Relaxed crystal structures

TiAl3 (R-3m), relaxed in r2SCAN:
{"group": "R-3m", "cell": {"a": 2.904, "c": 26.93}, "sites": [["Ti", "3a", 0, 0, 0], ["Al", "3b", 0, 0, 0.5], ["Al", "6c", 0, 0, 0.2501]]}

TiAl2 (Immm), relaxed in r2SCAN:
{"group": "Immm", "cell": {"a": 2.809, "b": 3.715, "c": 9.263}, "sites": [["Ti", "2a", 0, 0, 0], ["Al", "4i", 0, 0, 0.3275]]}
